Relaxed crystal structures

SrTi(BO3)2 (R-3c), relaxed in r2SCAN:
{"group": "R-3c", "cell": {"a": 4.904, "c": 32.533}, "sites": [["Sr", "6a", 0, 0, 0.25], ["Ti", "6b", 0, 0, 0], ["B", "12c", 0, 0, 0.3673], ["O", "36f", 0.0936, 0.7343, 0.0353]]}

SrTi(BO3)2 (P-31c), relaxed in r2SCAN:
{"group": "P-31c", "cell": {"a": 4.909, "c": 10.848}, "sites": [["Sr", "2d", "2/3", "1/3", 0.25], ["Ti", "2b", 0, 0, 0], ["B", "4f", "1/3", "2/3", 0.1008], ["O", "12i", 0.0935, 0.7336, 0.1056]]}

SrTi(BO3)2 (P63/m), relaxed in r2SCAN:
{"group": "P6_3/m", "cell": {"a": 4.898, "c": 10.914}, "sites": [["Sr", "2d", "2/3", "1/3", 0.25], ["Ti", "2b", 0, 0, 0], ["B", "4f", "1/3", "2/3", 0.1001], ["O", "12i", 0.0919, 0.732, 0.1051]]}

SrPbTi2O6 (R3m), relaxed in r2SCAN:
{"group": "R3m", "cell": {"a": 5.558, "c": 13.721}, "sites": [["Pb", "3a", 0, 0, 0], ["Sr", "3a", 0, 0, 0.4927], ["Ti", "3a", 0, 0, 0.2437], ["Ti", "3a", 0, 0, 0.7424], ["O", "9b", 0.4999, 0.5001, 0.9802], ["O", "9b", 0.5018, 0.4982, 0.478]]}
